Relaxed structures: Re(0001) on Ga-ended Ti2GaC(0001) (211 MAX structure)

The metal film is strained to fit the substrate, and the learned potential PET-MAD placed it. DFT then relaxed the substrate's upper half and the film's two nearest planes, with the rest of the film rigid.

The substrate's slab alone (14 C, 14 Ga and 28 Ti atoms), relaxed in r2SCAN+rVV10:
56
Lattice="-7.6529 2.6511 0 1.5306 -7.9532 0 0 0 31.084" pbc="T T F"
Ti -0.001 -7.07 5.5
Ti -4.592 -4.419 5.5
Ti -1.531 -4.419 5.5
Ti -6.123 -1.768 5.5
Ti -3.062 -1.768 5.5
Ti -0.001 -1.768 5.5
Ti -4.592 0.883 5.5
C -3.062 -5.303 6.615
C -0.001 -5.303 6.615
C -4.593 -2.652 6.615
C -1.532 -2.652 6.615
C -6.124 -0.001 6.615
C -3.062 0 6.615
C -0.001 -0.001 6.615
Ti -1.532 -6.186 7.781
Ti -6.123 -3.535 7.781
Ti -3.062 -3.535 7.781
Ti -0.001 -3.535 7.781
Ti -4.593 -0.884 7.781
Ti -1.532 -0.884 7.781
Ti -6.123 1.767 7.781
Ga 0 -7.069 9.957
Ga -4.592 -4.418 9.957
Ga -1.531 -4.418 9.957
Ga -6.122 -1.767 9.957
Ga -3.061 -1.767 9.957
Ga 0 -1.767 9.957
Ga -4.592 0.884 9.957
Ti -1.528 -6.199 12.14
Ti -3.054 -3.526 12.14
Ti -6.137 1.769 12.141
Ti -6.117 -3.549 12.151
Ti -0.016 -3.534 12.151
Ti -4.585 -0.872 12.151
Ti -1.532 -0.885 12.178
C -3.063 -5.303 13.264
C 0.004 -5.314 13.257
C -1.546 -2.655 13.306
C -4.585 -2.641 13.258
C -6.137 0 13.259
C -3.057 0.013 13.305
C -7.645 2.639 13.306
Ti -1.537 -4.468 14.422
Ti -4.55 -4.4 14.424
Ti -6.124 -1.768 14.416
Ti -4.634 0.912 14.422
Ti 0.032 -7.057 14.475
Ti -0.009 -1.803 14.478
Ti -3.091 -1.745 14.476
Ga -1.571 -6.796 16.623
Ga -0.086 -4.424 16.619
Ga -2.514 -3.282 16.626
Ga -5.283 -3.147 16.635
Ga -5.289 -0.374 16.626
Ga -6.629 2.098 16.622
Ga -1.538 -0.877 16.674

The substrate's slab alone (14 C, 14 Ga and 28 Ti atoms), relaxed in r2SCAN+rVV10:
56
Lattice="-7.6529 2.6511 0 1.5306 -7.9532 0 0 0 31.084" pbc="T T F"
Ti -0.001 -7.07 5.5
Ti -4.592 -4.419 5.5
Ti -1.531 -4.419 5.5
Ti -6.123 -1.768 5.5
Ti -3.062 -1.768 5.5
Ti -0.001 -1.768 5.5
Ti -4.592 0.883 5.5
C -3.062 -5.303 6.615
C -0.001 -5.303 6.615
C -4.593 -2.652 6.615
C -1.532 -2.652 6.615
C -6.124 -0.001 6.615
C -3.062 0 6.615
C -0.001 -0.001 6.615
Ti -1.532 -6.186 7.781
Ti -6.123 -3.535 7.781
Ti -3.062 -3.535 7.781
Ti -0.001 -3.535 7.781
Ti -4.593 -0.884 7.781
Ti -1.532 -0.884 7.781
Ti -6.123 1.767 7.781
Ga 0 -7.069 9.957
Ga -4.592 -4.418 9.957
Ga -1.531 -4.418 9.957
Ga -6.122 -1.767 9.957
Ga -3.061 -1.767 9.957
Ga 0 -1.767 9.957
Ga -4.592 0.884 9.957
Ti -1.531 -6.186 12.141
Ti -6.122 -3.535 12.141
Ti -3.061 -3.535 12.141
Ti 0 -3.535 12.141
Ti -4.592 -0.884 12.141
Ti -1.531 -0.884 12.141
Ti -6.122 1.767 12.141
C -3.061 -5.302 13.272
C 0 -5.302 13.272
C -4.592 -2.651 13.272
C -1.53 -2.651 13.272
C -6.122 0 13.272
C -3.061 0 13.272
C 0 0 13.272
Ti 0 -7.07 14.435
Ti -4.591 -4.419 14.435
Ti -1.53 -4.419 14.435
Ti -6.122 -1.768 14.435
Ti -3.061 -1.768 14.435
Ti 0 -1.768 14.435
Ti -4.591 0.883 14.435
Ga -1.531 -6.186 16.572
Ga -6.123 -3.535 16.572
Ga -3.062 -3.535 16.572
Ga -0.001 -3.535 16.572
Ga -4.593 -0.884 16.572
Ga -1.531 -0.884 16.572
Ga -6.123 1.767 16.572

The strained film alone (36 Re atoms), relaxed in r2SCAN+rVV10:
36
Lattice="-7.6529 2.6511 0 1.5306 -7.9532 0 0 0 31.084" pbc="T T F"
Re -1.19 -5.251 18.87
Re -3.741 -4.367 18.87
Re -6.292 -3.483 18.87
Re -1.7 -2.6 18.87
Re -4.251 -1.716 18.87
Re -6.802 -0.832 18.87
Re -2.21 0.051 18.87
Re -4.761 0.935 18.87
Re -7.312 1.819 18.87
Re 0.849 -7.609 20.993
Re -1.701 -6.725 20.993
Re -4.252 -5.841 20.993
Re 0.339 -4.958 20.993
Re -2.212 -4.074 20.993
Re -4.763 -3.19 20.993
Re -0.171 -2.307 20.993
Re -2.722 -1.423 20.993
Re -5.273 -0.539 20.993
Re -1.185 -5.258 23.316
Re -3.736 -4.374 23.316
Re -6.287 -3.491 23.316
Re -1.696 -2.607 23.316
Re -4.247 -1.723 23.316
Re -6.798 -0.84 23.316
Re -2.206 0.044 23.316
Re -4.757 0.928 23.316
Re -7.308 1.811 23.316
Re 0.855 -7.615 25.541
Re -1.696 -6.731 25.541
Re -4.246 -5.847 25.541
Re 0.345 -4.964 25.541
Re -2.206 -4.08 25.541
Re -4.757 -3.196 25.541
Re -0.165 -2.312 25.541
Re -2.716 -1.429 25.541
Re -5.267 -0.545 25.541
